Relaxed structures: Fd-3m C(111) on Pm-3m Mg3NF3(100)

10 cells of C(111) on 3 of Mg3NF3(100), with [1-21] along [010]; the film is strained by −0.3% and −4.1% in the plane and +0.3% along its normal. The learned potential PET-MAD placed the film on the substrate, for up to three pairs of terminations. DFT then relaxed up to 6 Å on each side of the interface, with the rest of the substrate held and the rest of the film rigid, and the same atoms of each slab alone.

The interface (C140F45H10Mg45N15), relaxed in r2SCAN+rVV10:
255
Lattice="4.1812 0 0 0 12.5437 0 0 0 50.4" pbc="T T F"
Mg 2.087 2.087 7.732
F 4.176 2.088 7.664
F 2.084 4.179 7.663
Mg 2.087 6.268 7.732
F 4.176 6.27 7.664
F 2.084 8.361 7.663
Mg 2.087 10.449 7.732
F 4.176 10.451 7.664
F 2.084 12.542 7.663
N 2.087 2.088 9.786
Mg 4.178 2.087 9.76
Mg 2.085 4.179 9.758
F 4.178 4.179 9.797
N 2.087 6.269 9.786
Mg 4.178 6.269 9.76
Mg 2.085 8.36 9.758
F 4.178 8.36 9.797
Mg 4.178 10.45 9.76
N 2.087 10.451 9.786
Mg 2.085 12.541 9.758
F 4.178 12.542 9.797
F 2.087 -0.001 11.878
Mg 2.089 2.089 11.876
F 4.179 2.089 11.877
F 2.087 4.18 11.878
Mg 2.089 6.271 11.876
F 4.179 6.271 11.877
F 2.087 8.361 11.878
Mg 2.089 10.452 11.876
F 4.179 10.452 11.877
F 0 0 13.973
Mg 2.091 0 13.973
Mg 0 2.091 13.973
N 2.091 2.091 13.973
F 0 4.181 13.973
Mg 2.091 4.181 13.973
Mg 0 6.272 13.973
N 2.091 6.272 13.973
F 0 8.362 13.973
Mg 2.091 8.362 13.973
Mg 0 10.453 13.973
N 2.091 10.453 13.973
F 2.091 0 16.063
F 0 2.091 16.063
Mg 2.091 2.091 16.063
F 2.091 4.181 16.063
F 0 6.272 16.063
Mg 2.091 6.272 16.063
F 2.091 8.362 16.063
F 0 10.453 16.063
Mg 2.091 10.453 16.063
F 0 0 18.154
Mg 2.091 0 18.154
Mg 0 2.091 18.154
N 2.091 2.091 18.154
F 0 4.181 18.154
Mg 2.091 4.181 18.154
Mg 0 6.272 18.154
N 2.091 6.272 18.154
F 0 8.362 18.154
Mg 2.091 8.362 18.154
Mg 0 10.453 18.154
N 2.091 10.453 18.154
F 2.091 0 20.245
F 0 2.091 20.245
Mg 2.091 2.091 20.245
F 2.091 4.181 20.245
F 0 6.272 20.245
Mg 2.091 6.272 20.245
F 2.091 8.362 20.245
F 0 10.453 20.245
Mg 2.091 10.453 20.245
Mg 2.088 0 22.34
F 0.001 4.147 22.316
Mg 0.004 6.272 22.306
N 2.095 6.272 22.297
F 0.001 8.397 22.316
F 4.179 0 22.386
N 2.089 2.061 22.374
Mg 4.179 2.088 22.379
Mg 2.091 4.172 22.352
Mg 2.091 8.372 22.352
N 2.089 10.484 22.374
Mg 4.179 10.456 22.379
F 0.013 6.271 24.283
Mg 2.103 6.272 24.344
F 2.093 4.063 24.412
F 2.093 8.481 24.412
Mg 2.084 2.086 24.474
Mg 2.084 10.458 24.474
F 2.075 0 24.646
F 4.176 2.062 24.585
F 4.176 10.482 24.584
F 0.006 4.199 26.219
F 0.005 8.345 26.216
F 4.153 -0.001 26.328
N 2.11 6.272 26.286
Mg 0.015 6.273 26.491
Mg 2.098 4.334 26.582
Mg 2.098 8.211 26.582
Mg 2.074 -0.001 26.735
Mg 4.169 2.206 26.816
Mg 4.168 10.336 26.817
N 2.076 2.305 27.069
N 2.075 10.239 27.07
C 2.07 2.458 28.648
C 2.069 10.089 28.65
C 4.177 6.272 28.716
C 2.055 0.002 28.818
C 4.166 1.247 28.848
C 2.07 5.016 28.819
C 2.07 7.531 28.82
C 4.165 11.297 28.85
C 4.154 3.745 28.868
C 4.153 8.799 28.864
C 3.466 0.001 29.129
C 3.479 5.018 29.148
C 3.479 7.526 29.147
C 3.469 2.492 29.218
C 1.381 3.752 29.172
C 1.385 6.273 29.191
C 1.38 8.794 29.172
C 3.468 10.051 29.219
C 1.383 1.24 29.256
C 1.381 11.308 29.256
C 3.487 0 30.843
C 1.399 1.263 30.819
C 3.475 2.508 30.822
C 1.396 3.755 30.809
C 3.483 5.016 30.817
C 1.398 6.271 30.806
C 3.489 7.528 30.815
C 1.398 8.793 30.81
C 3.472 10.036 30.823
C 1.398 11.282 30.818
C 0.708 0.001 31.314
C 2.795 1.253 31.32
C 0.701 2.509 31.318
C 2.793 3.764 31.314
C 0.706 5.014 31.302
C 2.796 6.274 31.304
C 0.711 7.53 31.302
C 2.795 8.777 31.314
C 0.698 10.038 31.318
C 2.794 11.291 31.321
C 0.709 0.002 32.867
C 2.8 1.256 32.867
C 0.709 2.51 32.867
C 2.8 3.765 32.867
C 0.709 5.019 32.867
C 2.8 6.273 32.867
C 0.709 7.528 32.867
C 2.8 8.782 32.867
C 0.709 10.036 32.867
C 2.8 11.291 32.867
C 2.107 0.002 33.384
C 0.016 1.256 33.384
C 2.107 2.51 33.384
C 0.016 3.765 33.384
C 2.107 5.019 33.384
C 0.016 6.273 33.384
C 2.107 7.528 33.384
C 0.016 8.782 33.384
C 2.107 10.036 33.384
C 0.016 11.291 33.384
C 2.103 0.002 34.927
C 0.012 1.256 34.927
C 2.103 2.51 34.927
C 0.012 3.765 34.927
C 2.103 5.019 34.927
C 0.012 6.273 34.927
C 2.103 7.528 34.927
C 0.012 8.782 34.927
C 2.103 10.036 34.927
C 0.012 11.291 34.927
C 3.5 0.002 35.444
C 1.41 1.256 35.444
C 3.5 2.51 35.444
C 1.41 3.765 35.444
C 3.5 5.019 35.444
C 1.41 6.273 35.444
C 3.5 7.528 35.444
C 1.41 8.782 35.444
C 3.5 10.036 35.444
C 1.41 11.291 35.444
C 3.496 0.002 36.987
C 1.406 1.256 36.987
C 3.496 2.51 36.987
C 1.406 3.765 36.987
C 3.496 5.019 36.987
C 1.406 6.273 36.987
C 3.496 7.528 36.987
C 1.406 8.782 36.987
C 3.496 10.036 36.987
C 1.406 11.291 36.987
C 0.713 0.002 37.504
C 2.804 1.256 37.504
C 0.713 2.51 37.504
C 2.804 3.765 37.504
C 0.713 5.019 37.504
C 2.804 6.273 37.504
C 0.713 7.528 37.504
C 2.804 8.782 37.504
C 0.713 10.036 37.504
C 2.804 11.291 37.504
C 0.719 0.001 39.042
C 2.809 1.256 39.042
C 0.719 2.51 39.042
C 2.809 3.764 39.042
C 0.719 5.019 39.042
C 2.809 6.273 39.042
C 0.719 7.527 39.042
C 2.809 8.782 39.042
C 0.719 10.036 39.042
C 2.809 11.29 39.042
C 2.119 0.001 39.557
C 0.028 1.255 39.557
C 2.119 2.51 39.557
C 0.028 3.764 39.557
C 2.119 5.018 39.557
C 0.028 6.273 39.557
C 2.119 7.527 39.557
C 0.028 8.781 39.557
C 2.119 10.036 39.557
C 0.028 11.29 39.557
C 2.123 0.001 41.101
C 0.033 1.256 41.101
C 2.123 2.51 41.101
C 0.033 3.764 41.101
C 2.123 5.019 41.101
C 0.033 6.273 41.101
C 2.123 7.528 41.101
C 0.033 8.782 41.101
C 2.123 10.036 41.101
C 0.033 11.291 41.101
C 3.525 0.001 41.589
C 1.434 1.256 41.589
C 3.525 2.51 41.589
C 1.434 3.764 41.589
C 3.525 5.019 41.589
C 1.434 6.273 41.589
C 3.525 7.528 41.589
C 1.434 8.782 41.589
C 3.525 10.036 41.589
C 1.434 11.291 41.589
H 3.529 0.002 42.689
H 1.438 1.256 42.689
H 3.529 2.511 42.689
H 1.438 3.765 42.689
H 3.529 5.019 42.689
H 1.438 6.274 42.689
H 3.529 7.528 42.689
H 1.438 8.783 42.689
H 3.529 10.037 42.689
H 1.438 11.291 42.689

The interface (C140F45H10Mg45N15), relaxed in r2SCAN+rVV10:
255
Lattice="4.1812 0 0 0 12.5437 0 0 0 50.4" pbc="T T F"
F 4.177 4.178 7.385
F 4.177 8.36 7.385
F 4.177 12.541 7.385
N 2.085 2.088 7.633
Mg 4.176 2.087 7.595
Mg 2.086 4.178 7.595
N 2.085 6.269 7.633
Mg 4.176 6.269 7.595
Mg 2.086 8.359 7.595
Mg 4.176 10.45 7.595
N 2.085 10.45 7.633
Mg 2.086 12.54 7.595
Mg 2.087 2.088 9.726
F 4.178 2.087 9.732
F 2.086 4.179 9.733
Mg 2.087 6.269 9.726
F 4.178 6.269 9.732
F 2.086 8.36 9.733
F 4.178 10.45 9.732
Mg 2.087 10.45 9.726
F 2.086 12.541 9.733
F 0 0 11.839
N 2.09 2.09 11.834
Mg 4.18 2.089 11.827
F 0 4.181 11.839
Mg 2.091 4.18 11.826
N 2.09 6.271 11.834
Mg 4.18 6.27 11.827
F 0 8.362 11.839
Mg 2.091 8.361 11.826
N 2.09 10.452 11.834
Mg 4.18 10.451 11.827
Mg 2.091 12.542 11.826
F 2.091 0 13.929
F 0 2.091 13.929
Mg 2.091 2.091 13.929
F 2.091 4.181 13.929
F 0 6.272 13.929
Mg 2.091 6.272 13.929
F 2.091 8.362 13.929
F 0 10.453 13.929
Mg 2.091 10.453 13.929
F 0 0 16.02
Mg 2.091 0 16.02
Mg 0 2.091 16.02
N 2.091 2.091 16.02
F 0 4.181 16.02
Mg 2.091 4.181 16.02
Mg 0 6.272 16.02
N 2.091 6.272 16.02
F 0 8.362 16.02
Mg 2.091 8.362 16.02
Mg 0 10.453 16.02
N 2.091 10.453 16.02
F 2.091 0 18.11
F 0 2.091 18.11
Mg 2.091 2.091 18.11
F 2.091 4.181 18.11
F 0 6.272 18.11
Mg 2.091 6.272 18.11
F 2.091 8.362 18.11
F 0 10.453 18.11
Mg 2.091 10.453 18.11
F 0 0 20.201
Mg 2.091 0 20.201
Mg 0 2.091 20.201
N 2.091 2.091 20.201
F 0 4.181 20.201
Mg 2.091 4.181 20.201
Mg 0 6.272 20.201
N 2.091 6.272 20.201
F 0 8.362 20.201
Mg 2.091 8.362 20.201
Mg 0 10.453 20.201
N 2.091 10.453 20.201
F 0.002 2.069 22.289
Mg 2.093 2.055 22.294
F 2.093 4.181 22.269
F 0.002 6.293 22.289
Mg 2.093 6.307 22.294
F 2.09 8.381 22.307
Mg 2.087 10.453 22.324
F 4.178 10.453 22.323
F 2.09 12.524 22.307
F 0.004 4.181 24.287
Mg 2.094 4.181 24.306
F 4.179 -0.001 24.42
Mg 0.004 2.091 24.415
N 2.094 2.08 24.376
Mg 0.004 6.271 24.415
N 2.094 6.282 24.376
F 4.179 8.363 24.419
N 2.083 10.453 24.448
Mg 2.089 0.007 24.475
Mg 2.089 8.355 24.474
Mg 4.174 10.453 24.458
F 2.106 4.181 26.261
F 0.01 2.146 26.497
Mg 2.101 2.22 26.492
Mg 2.101 6.143 26.491
F 0.01 6.216 26.497
F 4.161 10.452 26.503
F 2.08 0.095 26.572
F 2.08 8.267 26.57
Mg 2.067 10.452 26.558
C 2.048 2.905 28.779
C 2.048 5.462 28.779
C 2.015 10.453 28.804
C 4.102 9.203 29.028
C 4.108 11.707 29.03
C 2.017 0.415 29.073
C 4.12 1.678 29.06
C 1.377 4.184 29.08
C 4.138 4.183 29.076
C 4.118 6.688 29.06
C 2.014 7.95 29.071
C 3.424 0.417 29.291
C 1.346 1.686 29.291
C 3.423 2.928 29.328
C 3.421 5.437 29.329
C 1.344 6.68 29.291
C 3.421 7.948 29.29
C 1.331 9.216 29.306
C 3.407 10.457 29.259
C 1.337 11.693 29.309
C 3.411 0.42 31.002
C 1.321 1.675 30.975
C 3.404 2.928 30.975
C 1.303 4.181 30.972
C 3.405 5.434 30.976
C 1.316 6.69 30.976
C 3.407 7.937 31.001
C 1.33 9.199 30.967
C 3.425 10.452 30.962
C 1.329 11.706 30.97
C 0.637 0.421 31.466
C 2.72 1.675 31.471
C 0.622 2.932 31.458
C 2.711 4.181 31.454
C 0.624 5.43 31.458
C 2.714 6.684 31.471
C 0.633 7.945 31.466
C 2.726 9.198 31.463
C 0.637 10.452 31.458
C 2.726 11.705 31.464
C 0.631 0.412 33.022
C 2.721 1.666 33.022
C 0.631 2.92 33.022
C 2.721 4.175 33.022
C 0.631 5.429 33.022
C 2.721 6.683 33.022
C 0.631 7.938 33.022
C 2.721 9.192 33.022
C 0.631 10.447 33.022
C 2.721 11.701 33.022
C 2.029 0.412 33.539
C 4.119 1.666 33.539
C 2.029 2.92 33.539
C 4.119 4.175 33.539
C 2.029 5.429 33.539
C 4.119 6.683 33.539
C 2.029 7.938 33.539
C 4.119 9.192 33.539
C 2.029 10.447 33.539
C 4.119 11.701 33.539
C 2.025 0.412 35.082
C 4.115 1.666 35.082
C 2.025 2.92 35.082
C 4.115 4.175 35.082
C 2.025 5.429 35.082
C 4.115 6.683 35.082
C 2.025 7.938 35.082
C 4.115 9.192 35.082
C 2.025 10.447 35.082
C 4.115 11.701 35.082
C 3.422 0.412 35.599
C 1.332 1.666 35.599
C 3.422 2.92 35.599
C 1.332 4.175 35.599
C 3.422 5.429 35.599
C 1.332 6.683 35.599
C 3.422 7.938 35.599
C 1.332 9.192 35.599
C 3.422 10.447 35.599
C 1.332 11.701 35.599
C 3.418 0.412 37.142
C 1.328 1.666 37.142
C 3.418 2.92 37.142
C 1.328 4.175 37.142
C 3.418 5.429 37.142
C 1.328 6.683 37.142
C 3.418 7.938 37.142
C 1.328 9.192 37.142
C 3.418 10.447 37.142
C 1.328 11.701 37.142
C 0.635 0.412 37.659
C 2.725 1.666 37.659
C 0.635 2.92 37.659
C 2.725 4.175 37.659
C 0.635 5.429 37.659
C 2.725 6.683 37.659
C 0.635 7.938 37.659
C 2.725 9.192 37.659
C 0.635 10.447 37.659
C 2.725 11.701 37.659
C 0.64 0.411 39.197
C 2.731 1.666 39.197
C 0.64 2.92 39.197
C 2.731 4.174 39.197
C 0.64 5.429 39.197
C 2.731 6.683 39.197
C 0.64 7.937 39.197
C 2.731 9.192 39.197
C 0.64 10.446 39.197
C 2.731 11.701 39.197
C 2.041 0.411 39.712
C 4.131 1.665 39.712
C 2.041 2.92 39.712
C 4.131 4.174 39.712
C 2.041 5.429 39.712
C 4.131 6.683 39.712
C 2.041 7.937 39.712
C 4.131 9.192 39.712
C 2.041 10.446 39.712
C 4.131 11.7 39.712
C 2.045 0.412 41.256
C 4.136 1.666 41.256
C 2.045 2.92 41.256
C 4.136 4.175 41.256
C 2.045 5.429 41.256
C 4.136 6.683 41.256
C 2.045 7.938 41.256
C 4.136 9.192 41.256
C 2.045 10.447 41.256
C 4.136 11.701 41.256
C 3.447 0.412 41.744
C 1.356 1.666 41.744
C 3.447 2.92 41.744
C 1.356 4.175 41.744
C 3.447 5.429 41.744
C 1.356 6.683 41.744
C 3.447 7.938 41.744
C 1.356 9.192 41.744
C 3.447 10.447 41.744
C 1.356 11.701 41.744
H 3.451 0.412 42.844
H 1.36 1.667 42.844
H 3.451 2.921 42.844
H 1.36 4.175 42.844
H 3.451 5.43 42.844
H 1.36 6.684 42.844
H 3.451 7.938 42.844
H 1.36 9.193 42.844
H 3.451 10.447 42.844
H 1.36 11.702 42.844
